Relaxed structures: TiNbGaC

One point defect at a time was put into TiNbGaC: Ga vacancy; Ti-on-Nb antisite; Ga interstitial. The perfect cell has 32 atoms. Its lattice was held, and the atoms relaxed.

TiNbGaC (P63mc), relaxed in r2SCAN:
{"group": "P6_3mc", "cell": {"a": 3.085, "c": 13.547}, "sites": [["C", "2a", 0, 0, 0.4178], ["Ga", "2b", "1/3", "2/3", 0.6602], ["Nb", "2b", "1/3", "2/3", 0.3234], ["Ti", "2b", "1/3", "2/3", 0.0005]]}

TiNbGaC (P63mc), relaxed in PBEsol:
{"group": "P6_3mc", "cell": {"a": 3.063, "c": 13.472}, "sites": [["C", "2a", 0, 0, 0.4175], ["Ga", "2b", "1/3", "2/3", 0.6602], ["Nb", "2b", "1/3", "2/3", 0.3238], ["Ti", "2b", "1/3", "2/3", 0.0005]]}

A neutral Ga vacancy in TiNbGaC (P63mc), 32-atom cell, relaxed in r2SCAN:
{"group": "P3m1", "cell": {"a": 6.17, "c": 13.547}, "sites": [["C", "1b", "1/3", "2/3", 0.4196], ["C", "1b", "1/3", "2/3", 0.9121], ["C", "3d", 0.3331, 0.1666, 0.421], ["C", "3d", 0.3354, 0.1677, 0.9161], ["Ga", "1c", "2/3", "1/3", 0.1598], ["Ga", "3d", 0.0119, 0.506, 0.6609], ["Ga", "3d", 0.1666, 0.3332, 0.1603], ["Nb", "1a", 0, 0, 0.3253], ["Nb", "1c", "2/3", "1/3", 0.8199], ["Nb", "3d", 0.1633, 0.3267, 0.8217], ["Nb", "3d", 0.5008, 0.0015, 0.3251], ["Ti", "1a", 0, 0, 0.9991], ["Ti", "1c", "2/3", "1/3", 0.5042], ["Ti", "3d", 0.0006, 0.5003, 0.9982], ["Ti", "3d", 0.168, 0.3359, 0.502]]}

A neutral Ga vacancy in TiNbGaC (P63mc), 32-atom cell, relaxed in PBEsol:
{"group": "P3m1", "cell": {"a": 6.126, "c": 13.472}, "sites": [["C", "1b", "1/3", "2/3", 0.4195], ["C", "1b", "1/3", "2/3", 0.912], ["C", "3d", 0.3331, 0.1666, 0.4205], ["C", "3d", 0.335, 0.1675, 0.9157], ["Ga", "1c", "2/3", "1/3", 0.1599], ["Ga", "3d", 0.0069, 0.5035, 0.6608], ["Ga", "3d", 0.1663, 0.3326, 0.1603], ["Nb", "1a", 0, 0, 0.3258], ["Nb", "1c", "2/3", "1/3", 0.8209], ["Nb", "3d", 0.164, 0.3279, 0.8218], ["Nb", "3d", 0.5005, 0.001, 0.3256], ["Ti", "1a", 0, 0, 0.9989], ["Ti", "1c", "2/3", "1/3", 0.5036], ["Ti", "3d", 0.0007, 0.5004, 0.9982], ["Ti", "3d", 0.1677, 0.3353, 0.5023]]}

A neutral Ti-on-Nb antisite in TiNbGaC (P63mc), 32-atom cell, relaxed in r2SCAN:
{"group": "P3m1", "cell": {"a": 6.17, "c": 13.547}, "sites": [["C", "1b", "1/3", "2/3", 0.4169], ["C", "1b", "1/3", "2/3", 0.9184], ["C", "3d", 0.3316, 0.1658, 0.4156], ["C", "3d", 0.3338, 0.1669, 0.9181], ["Ga", "1a", 0, 0, 0.6599], ["Ga", "1c", "2/3", "1/3", 0.1611], ["Ga", "3d", 0.1624, 0.3249, 0.1618], ["Ga", "3d", 0.5003, 0.0006, 0.6596], ["Nb", "1c", "2/3", "1/3", 0.8236], ["Nb", "3d", 0.1668, 0.3336, 0.8236], ["Nb", "3d", 0.5001, 0.0003, 0.3237], ["Ti", "1a", 0, 0, 0.0004], ["Ti", "1a", 0, 0, 0.3265], ["Ti", "1c", "2/3", "1/3", 0.4998], ["Ti", "3d", 0.1662, 0.3324, 0.4994], ["Ti", "3d", 0.5, 0, 0.0013]]}

A neutral Ti-on-Nb antisite in TiNbGaC (P63mc), 32-atom cell, relaxed in PBEsol:
{"group": "P3m1", "cell": {"a": 6.126, "c": 13.472}, "sites": [["C", "1b", "1/3", "2/3", 0.4168], ["C", "1b", "1/3", "2/3", 0.9181], ["C", "3d", 0.3314, 0.1657, 0.4155], ["C", "3d", 0.3337, 0.1669, 0.9179], ["Ga", "1a", 0, 0, 0.6599], ["Ga", "1c", "2/3", "1/3", 0.1609], ["Ga", "3d", 0.1631, 0.3261, 0.1617], ["Ga", "3d", 0.5002, 0.0005, 0.6596], ["Nb", "1c", "2/3", "1/3", 0.8239], ["Nb", "3d", 0.1668, 0.3336, 0.8239], ["Nb", "3d", 0.5001, 0.0003, 0.324], ["Ti", "1a", 0, 0, 0.0004], ["Ti", "1a", 0, 0, 0.3266], ["Ti", "1c", "2/3", "1/3", 0.4997], ["Ti", "3d", 0.1662, 0.3324, 0.4994], ["Ti", "3d", 0.5, 0, 0.0012]]}

A neutral Ga interstitial in TiNbGaC (P63mc), 32-atom cell, relaxed in r2SCAN:
{"group": "P3", "cell": {"a": 6.17, "c": 13.547}, "sites": [["C", "1c", "2/3", "1/3", 0.4144], ["C", "1c", "2/3", "1/3", 0.921], ["C", "3d", 0.1655, 0.83, 0.9214], ["C", "3d", 0.166, 0.8309, 0.4142], ["Ga", "1a", 0, 0, 0.1603], ["Ga", "1b", "1/3", "2/3", 0.6593], ["Ga", "1c", "2/3", "1/3", 0.6609], ["Ga", "3d", 0.2399, 0.2341, 0.6592], ["Ga", "3d", 0.4986, 0.4983, 0.1604], ["Nb", "1a", 0, 0, 0.8309], ["Nb", "1b", "1/3", "2/3", 0.322], ["Nb", "3d", 0.3343, 0.1666, 0.3209], ["Nb", "3d", 0.4982, 0.0006, 0.8243], ["Ti", "1a", 0, 0, 0.4929], ["Ti", "1b", "1/3", "2/3", 0.0025], ["Ti", "3d", 0.3351, 0.167, 0.0034], ["Ti", "3d", 0.4974, 0.0007, 0.5002]]}

A neutral Ga interstitial in TiNbGaC (P63mc), 32-atom cell, relaxed in PBEsol:
{"group": "P3", "cell": {"a": 6.126, "c": 13.472}, "sites": [["C", "1c", "2/3", "1/3", 0.4145], ["C", "1c", "2/3", "1/3", 0.9205], ["C", "3d", 0.1656, 0.83, 0.921], ["C", "3d", 0.1659, 0.8307, 0.4142], ["Ga", "1a", 0, 0, 0.1601], ["Ga", "1b", "1/3", "2/3", 0.6595], ["Ga", "1c", "2/3", "1/3", 0.6607], ["Ga", "3d", 0.2395, 0.234, 0.6591], ["Ga", "3d", 0.4985, 0.4981, 0.1603], ["Nb", "1a", 0, 0, 0.831], ["Nb", "1b", "1/3", "2/3", 0.3222], ["Nb", "3d", 0.3343, 0.1665, 0.3214], ["Nb", "3d", 0.4979, 0.0004, 0.8246], ["Ti", "1a", 0, 0, 0.493], ["Ti", "1b", "1/3", "2/3", 0.0026], ["Ti", "3d", 0.3349, 0.1668, 0.0031], ["Ti", "3d", 0.4968, 0.0006, 0.5003]]}
